Relaxed structures from a DFT study of gaseous SiH2(CO); name: carbonyldihydridosilicon

They can include metastable forms and fragments. An ion may have rearranged or come apart. Learned potentials proposed many of the starting structures.

The neutral form of SiH2(CO) (1 C, 2 H, 1 O and 1 Si atoms, singlet), relaxed in ωB97X-D3(BJ):
5
pbc="F F F"
Si -0.629 -0.867 -0.18
H -1.463 0.109 0.616
H -0.59 -0.09 -1.476
C 0.862 0.181 0.343
O 1.82 0.666 0.697

The cation of SiH2(CO) (1 C, 2 H, 1 O and 1 Si atoms, charge +1, doublet), relaxed in ωB97X-D3(BJ):
5
pbc="F F F"
Si -0.649 -0.581 -0.26
H -1.648 -0.101 0.709
H -0.637 -0.163 -1.671
C 0.979 0.245 0.409
O 1.955 0.599 0.812

The anion of SiH2(CO) (1 C, 2 H, 1 O and 1 Si atoms, charge -1, doublet), relaxed in ωB97X-D3(BJ):
5
pbc="F F F"
Si -0.392 -0.635 -0.61
H -0.891 -1.044 0.782
H -1.479 0.39 -0.902
C 0.938 0.661 -0.036
O 1.823 0.629 0.765

The neutral form of SiH(CO) (1 C, 1 H, 1 O and 1 Si atoms, doublet), relaxed in ωB97X-D3(BJ):
4
pbc="F F F"
Si 1.116 -0.132 -0.651
H -0.038 0.249 -1.562
C -0.174 -0.067 0.667
O -0.905 -0.05 1.546

The cation of SiH(CO) (1 C, 1 H, 1 O and 1 Si atoms, charge +1, singlet), relaxed in ωB97X-D3(BJ):
4
pbc="F F F"
Si 1.168 -0.235 -0.786
H 0.053 0.376 -1.6
C -0.265 -0.089 0.757
O -0.956 -0.052 1.629

The anion of SiH(CO) (1 C, 1 H, 1 O and 1 Si atoms, charge -1, singlet), relaxed in ωB97X-D3(BJ):
4
pbc="F F F"
Si 1.129 -0.172 -0.535
H 0.096 0.267 -1.58
C -0.198 -0.07 0.638
O -1.027 -0.025 1.476
